Relaxed structures: R3m MoS2(0001) on F-43m GaP(110)

10 cells of MoS2(0001) on 4 of GaP(110), with [10-10] along [001]; the film is strained by −1.3% and −3.2% in the plane and +1.5% along its normal. The learned potential PET-MAD placed the film on the substrate, for up to three pairs of terminations. DFT then relaxed up to 6 Å on each side of the interface, with the rest of the substrate held and the rest of the film rigid, and the same atoms of each slab alone.

The interface (40 Ga, 40 Mo, 40 P and 80 S atoms), relaxed in r2SCAN+rVV10:
200
Lattice="0 5.4344 0 -15.3709 0 0 0 0 56" pbc="T T F"
P -11.534 1.202 6.727
P -7.692 1.202 6.727
P -3.849 1.202 6.727
P -0.006 1.202 6.727
Ga -13.455 2.338 7.327
Ga -9.613 2.338 7.327
Ga -5.77 2.338 7.327
Ga -1.927 2.338 7.327
Ga -11.529 0.001 8.777
Ga -7.686 0.001 8.777
Ga -3.843 0.001 8.777
Ga -0.001 0.001 8.777
P -13.452 4.078 8.863
P -9.609 4.078 8.863
P -5.766 4.078 8.863
P -1.924 4.078 8.863
P -11.529 1.336 10.754
P -7.686 1.336 10.754
P -3.843 1.336 10.754
P -0.001 1.336 10.754
Ga -13.448 2.704 10.791
Ga -9.606 2.704 10.791
Ga -5.763 2.704 10.791
Ga -1.92 2.704 10.791
Ga -11.528 0 12.69
Ga -7.685 0 12.69
Ga -3.843 0 12.69
Ga 0 0 12.69
P -13.45 4.076 12.69
P -9.607 4.076 12.69
P -5.764 4.076 12.69
P -1.921 4.076 12.69
P -11.528 1.359 14.611
P -7.685 1.359 14.611
P -3.843 1.359 14.611
P 0 1.359 14.611
Ga -13.45 2.717 14.611
Ga -9.607 2.717 14.611
Ga -5.764 2.717 14.611
Ga -1.921 2.717 14.611
Ga -11.528 0 16.533
Ga -7.685 0 16.533
Ga -3.843 0 16.533
Ga 0 0 16.533
P -13.45 4.076 16.533
P -9.607 4.076 16.533
P -5.764 4.076 16.533
P -1.921 4.076 16.533
P -11.528 1.359 18.454
P -7.685 1.359 18.454
P -3.843 1.359 18.454
P 0 1.359 18.454
Ga -13.45 2.717 18.454
Ga -9.607 2.717 18.454
Ga -5.764 2.717 18.454
Ga -1.921 2.717 18.454
P -13.45 4.059 20.386
P -9.607 4.059 20.385
P -5.764 4.059 20.386
P -1.922 4.059 20.386
Ga -11.529 5.423 20.359
Ga -7.686 5.423 20.359
Ga -3.844 5.424 20.358
Ga -0.001 5.423 20.358
P -11.53 1.369 22.288
P -7.686 1.369 22.288
P -3.843 1.371 22.287
P -0.002 1.37 22.286
Ga -13.449 2.729 22.356
Ga -9.608 2.728 22.354
Ga -5.768 2.729 22.355
Ga -1.923 2.73 22.356
Ga -11.535 5.071 23.827
Ga -7.683 5.07 23.827
Ga -3.84 5.07 23.821
Ga -0.005 5.069 23.82
P -13.457 3.921 24.395
P -9.609 3.929 24.385
P -5.759 3.922 24.394
P -1.923 3.916 24.404
S -12.645 2.543 27.484
S -9.579 2.534 27.493
S -6.513 2.542 27.485
S -3.436 2.555 27.472
S -0.352 2.555 27.471
S -14.193 5.285 27.479
S -11.119 5.274 27.474
S -8.04 5.273 27.474
S -4.965 5.284 27.478
S -1.894 5.29 27.481
Mo -9.579 4.348 29.05
Mo -3.429 4.364 29.05
Mo -14.19 1.649 29.063
Mo -11.116 1.64 29.073
Mo -8.042 1.639 29.073
Mo -4.969 1.648 29.064
Mo -1.894 1.653 29.058
Mo -12.656 4.354 29.05
Mo -6.502 4.354 29.05
Mo -0.358 4.364 29.05
S -12.655 2.558 30.641
S -9.579 2.554 30.645
S -6.503 2.557 30.641
S -3.43 2.563 30.635
S -0.357 2.563 30.635
S -14.191 5.271 30.63
S -11.117 5.259 30.631
S -8.041 5.258 30.631
S -4.967 5.27 30.63
S -1.894 5.277 30.63
S -12.653 0.757 33.763
S -9.578 0.757 33.763
S -6.504 0.757 33.763
S -3.43 0.757 33.763
S -0.356 0.757 33.763
S -14.19 3.475 33.763
S -11.116 3.475 33.763
S -8.041 3.475 33.763
S -4.967 3.475 33.763
S -1.893 3.475 33.763
Mo -12.653 2.562 35.34
Mo -9.579 2.562 35.34
Mo -6.504 2.562 35.34
Mo -3.43 2.562 35.34
Mo -0.356 2.562 35.34
Mo -14.19 5.279 35.34
Mo -11.116 5.279 35.34
Mo -8.041 5.279 35.34
Mo -4.967 5.279 35.34
Mo -1.893 5.279 35.34
S -12.652 0.757 36.915
S -9.578 0.757 36.915
S -6.504 0.757 36.915
S -3.43 0.757 36.915
S -0.356 0.757 36.915
S -14.19 3.475 36.915
S -11.115 3.475 36.915
S -8.041 3.475 36.915
S -4.967 3.475 36.915
S -1.893 3.475 36.915
S -14.19 1.663 40.059
S -11.116 1.663 40.059
S -8.041 1.663 40.059
S -4.967 1.663 40.059
S -1.893 1.663 40.059
S -12.653 4.38 40.059
S -9.578 4.38 40.059
S -6.504 4.38 40.059
S -3.43 4.38 40.059
S -0.356 4.38 40.059
Mo -12.653 0.75 41.636
Mo -9.579 0.75 41.636
Mo -6.504 0.75 41.636
Mo -3.43 0.75 41.636
Mo -0.356 0.75 41.636
Mo -14.19 3.468 41.636
Mo -11.116 3.468 41.636
Mo -8.041 3.468 41.636
Mo -4.967 3.468 41.636
Mo -1.893 3.468 41.636
S -14.19 1.663 43.211
S -11.115 1.663 43.211
S -8.041 1.663 43.211
S -4.967 1.663 43.211
S -1.893 1.663 43.211
S -12.652 4.38 43.211
S -9.578 4.38 43.211
S -6.504 4.38 43.211
S -3.43 4.38 43.211
S -0.356 4.38 43.211
S -12.658 2.603 46.243
S -9.584 2.603 46.243
S -6.509 2.603 46.243
S -3.435 2.603 46.243
S -0.361 2.603 46.243
S -14.195 5.32 46.243
S -11.121 5.32 46.243
S -8.046 5.32 46.243
S -4.972 5.32 46.243
S -1.898 5.32 46.243
Mo -14.196 1.689 47.818
Mo -11.122 1.689 47.818
Mo -8.047 1.689 47.818
Mo -4.973 1.689 47.818
Mo -1.899 1.689 47.818
Mo -12.659 4.406 47.818
Mo -9.584 4.406 47.818
Mo -6.51 4.406 47.818
Mo -3.436 4.406 47.818
Mo -0.362 4.406 47.818
S -12.658 2.601 49.394
S -9.584 2.601 49.394
S -6.509 2.601 49.394
S -3.435 2.601 49.394
S -0.361 2.601 49.394
S -14.195 5.318 49.394
S -11.121 5.318 49.394
S -8.046 5.318 49.394
S -4.972 5.318 49.394
S -1.898 5.318 49.394

The strained slab of R3m MoS2(0001) alone (40 Mo and 80 S atoms), relaxed in r2SCAN+rVV10:
120
Lattice="0 5.4344 0 -15.3709 0 0 0 0 35.84" pbc="T T F"
S -12.653 2.553 7.013
S -9.579 2.553 7.012
S -6.505 2.553 7.012
S -3.43 2.552 7.013
S -0.356 2.554 7.012
S -14.19 5.27 7.012
S -11.116 5.271 7.013
S -8.042 5.27 7.013
S -4.968 5.27 7.012
S -1.894 5.271 7.012
Mo -14.191 1.641 8.587
Mo -11.117 1.641 8.588
Mo -8.043 1.64 8.588
Mo -4.969 1.64 8.587
Mo -1.894 1.641 8.587
Mo -12.654 4.358 8.587
Mo -9.58 4.357 8.588
Mo -6.506 4.357 8.587
Mo -3.432 4.358 8.587
Mo -0.357 4.358 8.587
S -12.654 2.554 10.162
S -9.581 2.554 10.163
S -6.505 2.555 10.162
S -3.431 2.555 10.161
S -0.357 2.555 10.161
S -14.191 5.272 10.161
S -11.117 5.272 10.162
S -8.042 5.271 10.161
S -4.968 5.271 10.161
S -1.894 5.272 10.161
S -12.654 0.771 13.198
S -9.58 0.771 13.198
S -6.506 0.771 13.198
S -3.432 0.771 13.198
S -0.357 0.771 13.198
S -14.191 3.488 13.198
S -11.117 3.488 13.198
S -8.043 3.488 13.198
S -4.969 3.488 13.198
S -1.894 3.488 13.198
Mo -12.654 2.576 14.774
Mo -9.58 2.576 14.774
Mo -6.506 2.576 14.774
Mo -3.432 2.576 14.774
Mo -0.358 2.576 14.774
Mo -14.191 5.293 14.774
Mo -11.117 5.293 14.774
Mo -8.043 5.293 14.774
Mo -4.969 5.293 14.774
Mo -1.895 5.293 14.774
S -12.654 0.771 16.35
S -9.58 0.771 16.35
S -6.505 0.771 16.35
S -3.431 0.771 16.35
S -0.357 0.771 16.35
S -14.191 3.488 16.35
S -11.117 3.488 16.35
S -8.043 3.488 16.35
S -4.968 3.488 16.35
S -1.894 3.488 16.35
S -14.191 1.677 19.494
S -11.117 1.677 19.494
S -8.043 1.677 19.494
S -4.969 1.677 19.494
S -1.894 1.677 19.494
S -12.654 4.394 19.494
S -9.58 4.394 19.494
S -6.506 4.394 19.494
S -3.432 4.394 19.494
S -0.357 4.394 19.494
Mo -12.654 0.764 21.07
Mo -9.58 0.764 21.07
Mo -6.506 0.764 21.07
Mo -3.432 0.764 21.07
Mo -0.358 0.764 21.07
Mo -14.191 3.481 21.07
Mo -11.117 3.481 21.07
Mo -8.043 3.481 21.07
Mo -4.969 3.481 21.07
Mo -1.895 3.481 21.07
S -14.191 1.677 22.646
S -11.117 1.677 22.646
S -8.043 1.677 22.646
S -4.968 1.677 22.646
S -1.894 1.677 22.646
S -12.654 4.394 22.646
S -9.58 4.394 22.646
S -6.505 4.394 22.646
S -3.431 4.394 22.646
S -0.357 4.394 22.646
S -12.659 2.616 25.678
S -9.585 2.616 25.678
S -6.511 2.616 25.678
S -3.437 2.616 25.678
S -0.362 2.616 25.678
S -14.196 5.334 25.678
S -11.122 5.334 25.678
S -8.048 5.334 25.678
S -4.974 5.334 25.678
S -1.9 5.334 25.678
Mo -14.197 1.702 27.252
Mo -11.123 1.702 27.252
Mo -8.049 1.702 27.252
Mo -4.975 1.702 27.252
Mo -1.9 1.702 27.252
Mo -12.66 4.42 27.252
Mo -9.586 4.42 27.252
Mo -6.512 4.42 27.252
Mo -3.438 4.42 27.252
Mo -0.363 4.42 27.252
S -12.659 2.615 28.828
S -9.585 2.615 28.828
S -6.511 2.615 28.828
S -3.437 2.615 28.828
S -0.362 2.615 28.828
S -14.196 5.332 28.828
S -11.122 5.332 28.828
S -8.048 5.332 28.828
S -4.974 5.332 28.828
S -1.9 5.332 28.828
